Relaxed structures: P-4m2 Ga2AsP(100) [zincblende (110)] on R-3c AlF3(10-14)

3 cells of Ga2AsP(100) on 2 of AlF3(10-14), with [011] along [20-2-1]; the film is strained by +1.9% and −0.1% in the plane and −0.3% along its normal. The learned potential PET-MAD placed the film on the substrate, for up to three pairs of terminations. DFT then relaxed up to 6 Å on each side of the interface, with the rest of the substrate held and the rest of the film rigid, and the same atoms of each slab alone.

The interface (32 Al, 18 As, 96 F, 36 Ga and 18 P atoms), relaxed in r2SCAN+rVV10:
200
Lattice="0 6.9255 0 -9.5902 0 0 0 0 57.6" pbc="T T F"
F -7.52 1.108 7.181
F -2.725 1.108 7.181
F -6.388 4.782 7.417
F -1.593 4.782 7.417
Al -7.21 1 8.791
Al -2.415 1 8.791
Al -7.179 4.502 8.848
Al -2.384 4.502 8.848
F -6.757 2.754 8.911
F -1.961 2.754 8.911
F -7.77 6.205 8.931
F -2.975 6.205 8.931
F -5.715 0.606 9.686
F -0.92 0.606 9.686
F -8.711 4.073 9.685
F -3.915 4.073 9.685
F -8.21 1.327 10.238
F -3.415 1.327 10.238
F -6.23 4.785 10.317
F -1.435 4.785 10.317
Al -4.813 0.862 11.251
Al -0.018 0.862 11.251
F -5.307 2.594 11.269
F -0.512 2.594 11.269
Al -9.578 4.321 11.261
Al -4.783 4.321 11.261
F -9.1 6.06 11.283
F -4.305 6.06 11.283
F -6.276 0.455 12.218
F -1.481 0.455 12.218
F -8.109 3.909 12.22
F -3.314 3.909 12.22
F -8.633 1.135 12.749
F -3.838 1.135 12.749
F -5.738 4.587 12.774
F -0.943 4.587 12.774
Al -7.193 0.713 13.754
Al -2.398 0.713 13.754
F -6.708 2.445 13.754
F -1.913 2.445 13.754
Al -7.193 4.176 13.754
Al -2.398 4.176 13.754
F -7.677 5.907 13.754
F -2.882 5.907 13.754
F -5.752 0.306 14.749
F -0.957 0.306 14.749
F -8.634 3.769 14.749
F -3.839 3.769 14.749
F -8.149 0.977 15.253
F -3.354 0.977 15.253
F -6.236 4.44 15.253
F -1.441 4.44 15.253
Al -4.795 0.571 16.249
Al 0 0.571 16.249
F -5.28 2.302 16.249
F -0.484 2.302 16.249
Al -4.795 4.033 16.249
Al 0 4.033 16.249
F -9.106 5.765 16.249
F -4.311 5.765 16.249
F -6.236 0.164 17.244
F -1.441 0.164 17.244
F -8.149 3.627 17.244
F -3.354 3.627 17.244
F -8.634 0.835 17.748
F -3.839 0.835 17.748
F -5.752 4.298 17.748
F -0.957 4.298 17.748
Al -7.193 0.428 18.743
Al -2.398 0.428 18.743
F -6.708 2.159 18.743
F -1.913 2.159 18.743
Al -7.193 3.891 18.743
Al -2.398 3.891 18.743
F -7.677 5.622 18.743
F -2.882 5.622 18.743
F -5.752 0.021 19.738
F -0.957 0.021 19.738
F -8.634 3.484 19.738
F -3.839 3.484 19.738
F -8.149 0.692 20.242
F -3.354 0.692 20.242
F -6.236 4.155 20.242
F -1.441 4.155 20.242
Al -4.795 0.285 21.237
Al 0 0.285 21.237
F -5.28 2.017 21.237
F -0.484 2.017 21.237
Al -4.795 3.748 21.237
Al 0 3.748 21.237
F -9.106 5.479 21.237
F -4.311 5.479 21.237
F -8.152 3.339 22.247
F -3.329 3.326 22.174
F -6.248 6.782 22.201
F -1.412 6.821 22.289
F -3.841 0.561 22.738
F -5.738 4.029 22.744
F -8.628 0.537 22.75
F -0.95 3.992 22.759
Al -7.159 0.122 23.721
F -6.694 1.865 23.676
Al -7.163 3.602 23.733
Al -2.45 3.608 23.699
F -2.876 5.342 23.682
Al -2.417 0.151 23.767
F -1.935 1.888 23.774
F -7.715 5.323 23.755
F -3.936 3.221 24.588
F -5.739 6.52 24.655
F -8.618 3.189 24.762
F -1.006 6.738 24.873
F -3.384 0.292 25.241
F -8.096 0.482 25.252
F -6.303 3.819 25.287
F -1.54 3.936 25.25
F -5.388 1.617 25.954
Al -0.077 3.553 26.098
F -9.204 5.291 26.137
F -0.541 1.822 26.209
Al -4.804 3.281 26.191
Al -4.83 6.809 26.236
Al -9.492 0.144 26.264
F -4.41 5.031 26.301
F -3.271 2.717 26.907
F -6.353 6.483 27.115
F -4.089 0.311 27.716
F -9.132 3.481 27.71
P -8.876 0.176 28.629
P -5.722 2.823 28.617
P -2.361 5.014 28.647
Ga -6.495 0.562 28.798
Ga -3.377 2.913 28.922
Ga -0.143 4.957 29.172
Ga -0.037 1.386 30.587
As -2.441 1.455 30.604
Ga -6.354 3.819 30.64
Ga -3.149 6.047 30.58
As -5.596 6.137 30.609
As -8.746 3.65 30.841
P -8.818 0.292 32.564
Ga -6.424 0.377 32.581
P -5.594 2.642 32.579
Ga -3.218 2.672 32.584
P -2.444 4.945 32.588
Ga -0.077 4.981 32.651
Ga -9.585 1.43 34.541
As -2.425 1.459 34.542
Ga -6.388 3.738 34.541
As -8.818 3.767 34.542
Ga -3.192 6.047 34.541
As -5.622 6.076 34.542
P -8.811 0.311 36.492
Ga -6.431 0.365 36.492
P -5.615 2.619 36.492
Ga -3.235 2.673 36.492
P -2.418 4.928 36.492
Ga -0.038 4.982 36.492
Ga -9.585 1.43 38.441
As -2.425 1.459 38.443
Ga -6.388 3.738 38.441
As -8.818 3.767 38.443
Ga -3.192 6.047 38.441
As -5.622 6.076 38.443
P -8.811 0.311 40.392
Ga -6.431 0.365 40.393
P -5.615 2.619 40.392
Ga -3.235 2.673 40.393
P -2.418 4.928 40.392
Ga -0.038 4.982 40.393
Ga -9.585 1.43 42.342
As -2.425 1.459 42.343
Ga -6.388 3.738 42.342
As -8.818 3.767 42.343
Ga -3.192 6.047 42.342
As -5.622 6.076 42.343
P -8.811 0.311 44.292
Ga -6.431 0.365 44.293
P -5.615 2.619 44.292
Ga -3.235 2.673 44.293
P -2.418 4.928 44.292
Ga -0.038 4.982 44.293
Ga -0.006 1.458 46.214
Ga -6.4 3.766 46.214
Ga -3.203 6.075 46.214
As -2.444 1.492 46.268
As -8.838 3.801 46.268
As -5.641 6.109 46.268
P -8.817 0.306 48.159
P -5.62 2.615 48.159
P -2.423 4.923 48.159
Ga -6.44 0.356 48.299
Ga -3.243 2.664 48.299
Ga -0.046 4.973 48.299
Ga -0.233 1.779 49.673
Ga -6.627 4.088 49.673
Ga -3.43 6.396 49.673
As -2.519 1.587 50.403
As -8.913 3.895 50.403
As -5.716 6.204 50.403

The strained slab of P-4m2 Ga2AsP(100) [zincblende (110)] alone (18 As, 36 Ga and 18 P atoms), relaxed in r2SCAN+rVV10:
72
Lattice="0 6.9255 0 -9.5902 0 0 0 0 35.84" pbc="T T F"
P -8.928 0.417 7.002
P -5.731 2.726 7.002
P -2.535 5.035 7.002
Ga -6.671 0.65 7.54
Ga -3.474 2.959 7.54
Ga -0.278 5.267 7.54
Ga -0.003 1.407 9.049
Ga -6.396 3.716 9.049
Ga -3.2 6.025 9.049
As -2.433 1.43 9.08
As -8.827 3.738 9.081
As -5.63 6.047 9.081
P -8.838 0.306 11.033
Ga -6.457 0.351 11.042
P -5.641 2.615 11.032
Ga -3.26 2.66 11.042
P -2.445 4.923 11.032
Ga -0.064 4.968 11.042
As -2.442 1.447 12.985
Ga -0.011 1.418 12.983
Ga -6.405 3.726 12.983
As -8.835 3.755 12.985
Ga -3.208 6.035 12.983
As -5.638 6.064 12.985
P -8.828 0.299 14.934
Ga -6.448 0.353 14.935
P -5.631 2.607 14.934
Ga -3.251 2.661 14.935
P -2.434 4.916 14.934
Ga -0.055 4.97 14.935
As -2.442 1.447 16.885
Ga -0.011 1.418 16.884
Ga -6.405 3.726 16.884
As -8.835 3.755 16.885
Ga -3.208 6.035 16.884
As -5.638 6.064 16.885
P -8.828 0.299 18.834
Ga -6.448 0.353 18.835
P -5.631 2.607 18.834
Ga -3.251 2.661 18.835
P -2.434 4.916 18.834
Ga -0.055 4.97 18.835
As -2.442 1.447 20.785
Ga -0.011 1.418 20.784
Ga -6.405 3.726 20.784
As -8.835 3.755 20.785
Ga -3.208 6.035 20.784
As -5.638 6.064 20.785
P -8.828 0.299 22.735
Ga -6.448 0.353 22.735
P -5.631 2.607 22.735
Ga -3.251 2.661 22.735
P -2.434 4.916 22.735
Ga -0.055 4.97 22.735
Ga -0.023 1.446 24.657
As -2.461 1.48 24.711
As -8.855 3.789 24.711
Ga -6.416 3.754 24.657
As -5.658 6.098 24.711
Ga -3.219 6.063 24.657
P -8.833 0.294 26.601
P -5.637 2.603 26.601
P -2.44 4.911 26.601
Ga -6.456 0.344 26.742
Ga -3.26 2.653 26.742
Ga -0.063 4.961 26.742
Ga -0.25 1.767 28.116
Ga -6.643 4.076 28.116
Ga -3.447 6.384 28.116
As -2.536 1.575 28.845
As -8.929 3.883 28.845
As -5.733 6.192 28.845

The interface (32 Al, 18 As, 96 F, 36 Ga and 18 P atoms), relaxed in r2SCAN+rVV10:
200
Lattice="0 6.9255 0 -9.5902 0 0 0 0 57.6" pbc="T T F"
F -7.95 1.26 7.186
F -3.155 1.26 7.186
F -6.472 4.708 7.165
F -1.677 4.708 7.165
Al -7.151 4.495 8.65
Al -2.356 4.495 8.65
Al -7.239 1.037 8.655
Al -2.444 1.037 8.655
F -6.693 2.756 8.754
F -1.898 2.756 8.754
F -7.683 6.22 8.752
F -2.888 6.22 8.752
F -5.718 0.62 9.513
F -0.922 0.62 9.513
F -8.667 4.078 9.513
F -3.872 4.078 9.513
F -8.187 1.332 10.122
F -3.392 1.332 10.122
F -6.195 4.795 10.113
F -1.4 4.795 10.113
Al -4.818 0.869 11.08
Al -0.022 0.869 11.08
F -5.299 2.608 11.101
F -0.504 2.608 11.101
Al -9.569 4.331 11.078
Al -4.774 4.331 11.078
F -9.09 6.071 11.101
F -4.295 6.071 11.101
F -6.269 0.449 12.045
F -1.473 0.449 12.045
F -8.12 3.911 12.047
F -3.325 3.911 12.047
F -8.658 1.129 12.597
F -3.863 1.129 12.597
F -5.729 4.591 12.595
F -0.934 4.591 12.595
Al -7.193 0.713 13.574
Al -2.398 0.713 13.574
F -6.708 2.445 13.574
F -1.913 2.445 13.574
Al -7.193 4.176 13.574
Al -2.398 4.176 13.574
F -7.677 5.907 13.574
F -2.882 5.907 13.574
F -5.752 0.306 14.569
F -0.957 0.306 14.569
F -8.634 3.769 14.569
F -3.839 3.769 14.569
F -8.149 0.977 15.073
F -3.354 0.977 15.073
F -6.236 4.44 15.073
F -1.441 4.44 15.073
Al -4.795 0.571 16.069
Al 0 0.571 16.069
F -5.28 2.302 16.069
F -0.484 2.302 16.069
Al -4.795 4.033 16.069
Al 0 4.033 16.069
F -9.106 5.765 16.069
F -4.311 5.765 16.069
F -6.236 0.164 17.064
F -1.441 0.164 17.064
F -8.149 3.627 17.064
F -3.354 3.627 17.064
F -8.634 0.835 17.568
F -3.839 0.835 17.568
F -5.752 4.298 17.568
F -0.957 4.298 17.568
Al -7.193 0.428 18.563
Al -2.398 0.428 18.563
F -6.708 2.159 18.563
F -1.913 2.159 18.563
Al -7.193 3.891 18.563
Al -2.398 3.891 18.563
F -7.677 5.622 18.563
F -2.882 5.622 18.563
F -5.752 0.021 19.558
F -0.957 0.021 19.558
F -8.634 3.484 19.558
F -3.839 3.484 19.558
F -8.149 0.692 20.062
F -3.354 0.692 20.062
F -6.236 4.155 20.062
F -1.441 4.155 20.062
Al -4.795 0.285 21.057
Al 0 0.285 21.057
F -5.28 2.017 21.057
F -0.484 2.017 21.057
Al -4.795 3.748 21.057
Al 0 3.748 21.057
F -9.106 5.479 21.057
F -4.311 5.479 21.057
F -8.119 3.345 21.994
F -6.252 6.784 22.007
F -3.344 3.341 22.063
F -1.446 6.798 22.084
F -8.636 0.541 22.574
F -3.861 0.556 22.582
F -5.75 4.019 22.566
F -0.94 4.015 22.572
Al -7.151 0.14 23.524
F -6.697 1.872 23.499
Al -7.228 3.6 23.523
F -7.668 5.349 23.544
Al -2.445 0.132 23.58
F -1.896 1.851 23.562
Al -2.358 3.589 23.57
F -2.892 5.31 23.564
F -8.723 3.265 24.406
F -3.79 3.016 24.529
F -5.703 6.609 24.467
F -1.024 6.691 24.611
F -6.251 3.76 25.035
F -8.049 0.51 25.061
F -1.482 3.915 25.121
F -3.365 0.303 25.153
Al -9.513 0.141 25.923
F -0.462 1.833 25.939
Al -4.823 3.267 25.905
F -4.335 4.995 25.899
F -9.139 5.347 25.939
F -5.307 1.56 26.06
Al -9.503 3.589 26.067
Al -4.866 6.71 26.083
F -8.013 3.256 26.778
F -6.341 6.161 26.882
F -3.932 3.069 27.36
F -0.161 0.13 27.611
P -0.789 3.72 28.504
P -3.886 6.303 28.56
P -7.037 1.625 28.743
Ga -3.079 4.082 28.896
Ga -6.197 6.428 29.002
Ga -9.336 1.632 29.055
Ga -0.006 4.884 30.502
Ga -3.192 0.407 30.597
As -7.17 4.924 30.612
As -0.783 0.279 30.72
Ga -6.395 2.609 30.714
As -3.97 2.723 30.684
P -0.745 3.818 32.548
P -7.164 1.506 32.643
Ga -9.535 1.554 32.622
Ga -3.121 3.903 32.618
Ga -6.365 6.171 32.579
P -3.974 6.159 32.556
Ga -3.189 0.32 34.543
As -0.759 0.349 34.544
Ga -6.386 2.628 34.543
As -3.956 2.657 34.544
Ga -9.582 4.937 34.543
As -7.152 4.966 34.544
P -7.159 1.509 36.494
Ga -9.539 1.563 36.495
P -0.766 3.818 36.494
Ga -3.146 3.872 36.495
P -3.963 6.126 36.494
Ga -6.343 6.18 36.495
Ga -3.189 0.32 38.444
As -0.759 0.349 38.444
Ga -6.386 2.628 38.444
As -3.956 2.657 38.444
Ga -9.582 4.937 38.444
As -7.152 4.966 38.444
P -7.159 1.509 40.394
Ga -9.539 1.563 40.395
P -0.766 3.818 40.394
Ga -3.146 3.872 40.395
P -3.963 6.126 40.394
Ga -6.343 6.18 40.395
Ga -3.189 0.32 42.344
As -0.759 0.349 42.345
Ga -6.386 2.628 42.344
As -3.956 2.657 42.345
Ga -9.582 4.937 42.344
As -7.152 4.966 42.345
P -7.159 1.509 44.294
Ga -9.539 1.563 44.295
P -0.766 3.818 44.294
Ga -3.146 3.872 44.295
P -3.963 6.126 44.294
Ga -6.343 6.18 44.295
Ga -3.178 0.347 46.216
Ga -6.375 2.656 46.216
Ga -9.571 4.965 46.216
As -0.739 0.382 46.27
As -3.936 2.691 46.27
As -7.133 4.999 46.27
P -7.154 1.505 48.161
P -0.76 3.813 48.161
P -3.957 6.122 48.161
Ga -9.531 1.554 48.301
Ga -3.138 3.863 48.301
Ga -6.335 6.171 48.301
Ga -2.951 0.669 49.675
Ga -6.148 2.978 49.675
Ga -9.344 5.286 49.675
As -0.665 0.477 50.405
As -3.861 2.785 50.405
As -7.058 5.094 50.405

The interface (32 Al, 18 As, 96 F, 36 Ga and 18 P atoms), relaxed in r2SCAN+rVV10:
200
Lattice="0 6.9255 0 -9.5902 0 0 0 0 57.6" pbc="T T F"
F -7.95 1.26 7.21
F -3.155 1.26 7.21
F -6.472 4.708 7.189
F -1.677 4.708 7.189
Al -7.239 1.037 8.679
Al -2.444 1.037 8.679
Al -7.151 4.495 8.674
Al -2.356 4.495 8.674
F -6.693 2.756 8.779
F -1.898 2.756 8.779
F -7.683 6.22 8.777
F -2.888 6.22 8.777
F -5.718 0.62 9.538
F -0.922 0.62 9.538
F -8.667 4.078 9.537
F -3.872 4.078 9.537
F -8.187 1.332 10.147
F -3.392 1.332 10.147
F -6.195 4.795 10.138
F -1.4 4.795 10.138
Al -4.818 0.869 11.105
Al -0.022 0.869 11.105
F -5.299 2.608 11.126
F -0.504 2.608 11.126
Al -9.569 4.331 11.103
Al -4.774 4.331 11.103
F -9.09 6.071 11.125
F -4.295 6.071 11.125
F -6.269 0.449 12.07
F -1.473 0.449 12.07
F -8.12 3.911 12.072
F -3.325 3.911 12.072
F -8.658 1.129 12.622
F -3.863 1.129 12.622
F -5.729 4.591 12.619
F -0.934 4.591 12.619
Al -7.193 0.713 13.599
Al -2.398 0.713 13.599
F -6.708 2.445 13.599
F -1.913 2.445 13.599
Al -7.193 4.176 13.599
Al -2.398 4.176 13.599
F -7.677 5.907 13.599
F -2.882 5.907 13.599
F -5.752 0.306 14.594
F -0.957 0.306 14.594
F -8.634 3.769 14.594
F -3.839 3.769 14.594
F -8.149 0.977 15.098
F -3.354 0.977 15.098
F -6.236 4.44 15.098
F -1.441 4.44 15.098
Al -4.795 0.571 16.093
Al 0 0.571 16.093
F -5.28 2.302 16.093
F -0.484 2.302 16.093
Al -4.795 4.033 16.093
Al 0 4.033 16.093
F -9.106 5.765 16.093
F -4.311 5.765 16.093
F -6.236 0.164 17.088
F -1.441 0.164 17.088
F -8.149 3.627 17.088
F -3.354 3.627 17.088
F -8.634 0.835 17.592
F -3.839 0.835 17.592
F -5.752 4.298 17.592
F -0.957 4.298 17.592
Al -7.193 0.428 18.588
Al -2.398 0.428 18.588
F -6.708 2.159 18.588
F -1.913 2.159 18.588
Al -7.193 3.891 18.588
Al -2.398 3.891 18.588
F -7.677 5.622 18.588
F -2.882 5.622 18.588
F -5.752 0.021 19.583
F -0.957 0.021 19.583
F -8.634 3.484 19.583
F -3.839 3.484 19.583
F -8.149 0.692 20.087
F -3.354 0.692 20.087
F -6.236 4.155 20.087
F -1.441 4.155 20.087
Al -4.795 0.285 21.082
Al 0 0.285 21.082
F -5.28 2.017 21.082
F -0.484 2.017 21.082
Al -4.795 3.748 21.082
Al 0 3.748 21.082
F -9.106 5.479 21.082
F -4.311 5.479 21.082
F -8.12 3.344 22.015
F -6.255 6.789 22.027
F -3.352 3.335 22.096
F -1.442 6.8 22.113
F -8.643 0.541 22.597
F -3.864 0.548 22.604
F -5.745 4.02 22.586
F -0.941 4.011 22.588
Al -7.163 0.138 23.547
F -6.699 1.869 23.517
Al -7.218 3.6 23.54
Al -2.446 0.132 23.613
F -1.897 1.852 23.588
Al -2.357 3.588 23.598
F -7.675 5.346 23.567
F -2.889 5.309 23.595
F -8.708 3.267 24.43
F -5.718 6.598 24.482
F -3.772 3.017 24.59
F -1.029 6.705 24.661
F -8.06 0.499 25.09
F -6.244 3.768 25.051
F -1.457 3.914 25.135
F -3.387 0.302 25.168
F -4.319 4.998 25.925
Al -9.519 0.145 25.984
F -0.434 1.843 25.99
Al -4.834 3.279 25.953
F -9.133 5.359 25.979
F -5.314 1.565 26.068
Al -9.479 3.595 26.076
Al -4.897 6.705 26.096
F -7.986 3.32 26.806
F -6.338 6.144 26.912
F -4.07 3.101 27.483
F -0.245 0.122 27.665
As -0.807 3.729 28.56
As -3.853 6.336 28.612
As -7.046 1.637 28.715
Ga -3.14 4.04 29.056
Ga -9.39 1.585 29.193
Ga -6.202 6.401 29.196
Ga -9.553 4.965 30.573
Ga -3.128 0.496 30.678
Ga -6.363 2.695 30.744
P -7.179 4.937 30.74
P -0.78 0.286 30.831
P -3.989 2.722 30.798
As -0.747 3.817 32.626
As -3.975 6.165 32.633
Ga -9.588 1.476 32.726
As -7.164 1.51 32.708
Ga -3.183 3.83 32.722
Ga -6.419 6.099 32.692
Ga -3.157 0.406 34.634
P -0.777 0.352 34.634
Ga -6.354 2.715 34.634
P -3.974 2.661 34.634
Ga -9.551 5.023 34.634
P -7.171 4.969 34.634
As -7.164 1.5 36.584
Ga -0.004 1.471 36.583
Ga -3.2 3.78 36.583
As -0.771 3.809 36.584
Ga -6.397 6.088 36.583
As -3.967 6.117 36.584
Ga -3.157 0.406 38.535
P -0.777 0.352 38.534
Ga -6.354 2.715 38.535
P -3.974 2.661 38.534
Ga -9.551 5.023 38.535
P -7.171 4.969 38.534
As -7.164 1.5 40.485
Ga -0.004 1.471 40.484
Ga -3.2 3.78 40.484
As -0.771 3.809 40.485
Ga -6.397 6.088 40.484
As -3.967 6.117 40.485
Ga -3.157 0.406 42.435
P -0.777 0.352 42.434
Ga -6.354 2.715 42.435
P -3.974 2.661 42.434
Ga -9.551 5.023 42.435
P -7.171 4.969 42.434
As -7.164 1.5 44.385
Ga -0.004 1.471 44.384
Ga -3.2 3.78 44.384
As -0.771 3.809 44.385
Ga -6.397 6.088 44.384
As -3.967 6.117 44.385
Ga -3.145 0.404 46.325
P -0.762 0.36 46.335
Ga -6.342 2.713 46.325
P -3.959 2.668 46.335
Ga -9.539 5.021 46.325
P -7.155 4.977 46.335
As -7.166 1.491 48.29
Ga -0.004 1.47 48.326
Ga -3.201 3.779 48.326
As -0.773 3.799 48.29
Ga -6.398 6.087 48.326
As -3.97 6.107 48.29
Ga -2.936 0.705 49.839
Ga -6.133 3.013 49.839
Ga -9.329 5.322 49.839
P -0.676 0.475 50.374
P -3.873 2.784 50.374
P -7.069 5.092 50.374

The strained slab of P-4m2 Ga2AsP(100) [zincblende (110)] alone (18 As, 36 Ga and 18 P atoms), relaxed in r2SCAN+rVV10:
72
Lattice="0 6.9255 0 -9.5902 0 0 0 0 35.84" pbc="T T F"
As -7.076 1.599 6.997
As -0.682 3.908 6.997
As -3.879 6.217 6.996
Ga -9.362 1.79 7.723
Ga -2.969 4.101 7.725
Ga -6.167 6.407 7.723
Ga -3.159 0.366 9.1
Ga -6.356 2.675 9.1
Ga -9.554 4.984 9.1
P -0.782 0.319 9.235
P -3.978 2.626 9.235
P -7.177 4.934 9.236
As -7.159 1.498 11.128
As -0.763 3.807 11.127
As -3.962 6.115 11.128
Ga -0.007 1.463 11.182
Ga -3.203 3.771 11.182
Ga -6.401 6.08 11.182
P -0.79 0.316 13.104
Ga -3.17 0.37 13.105
P -3.987 2.625 13.104
Ga -6.367 2.679 13.105
P -7.183 4.933 13.104
Ga -9.563 4.987 13.105
Ga -0.016 1.435 15.054
As -7.176 1.465 15.055
Ga -3.213 3.744 15.054
As -0.783 3.773 15.055
Ga -6.41 6.052 15.054
As -3.98 6.082 15.055
P -0.79 0.316 17.004
Ga -3.17 0.37 17.005
P -3.987 2.625 17.004
Ga -6.367 2.679 17.005
P -7.183 4.933 17.004
Ga -9.563 4.987 17.005
Ga -0.016 1.435 18.954
As -7.176 1.465 18.955
Ga -3.213 3.744 18.954
As -0.783 3.773 18.955
Ga -6.41 6.052 18.954
As -3.98 6.082 18.955
P -0.79 0.316 20.905
Ga -3.17 0.37 20.905
P -3.987 2.625 20.905
Ga -6.367 2.679 20.905
P -7.183 4.933 20.905
Ga -9.563 4.987 20.905
Ga -0.016 1.435 22.854
As -7.176 1.465 22.855
Ga -3.213 3.744 22.854
As -0.783 3.773 22.855
Ga -6.41 6.052 22.854
As -3.98 6.082 22.855
P -0.774 0.324 24.805
Ga -3.157 0.368 24.796
P -3.971 2.633 24.805
Ga -6.354 2.677 24.796
P -7.168 4.941 24.805
Ga -9.551 4.985 24.796
Ga -0.017 1.435 26.796
As -7.179 1.455 26.761
Ga -3.214 3.743 26.796
As -0.785 3.763 26.761
Ga -6.41 6.052 26.796
As -3.982 6.072 26.761
Ga -2.948 0.669 28.309
Ga -6.145 2.977 28.309
Ga -9.342 5.286 28.309
P -0.688 0.439 28.845
P -3.885 2.748 28.845
P -7.082 5.056 28.845
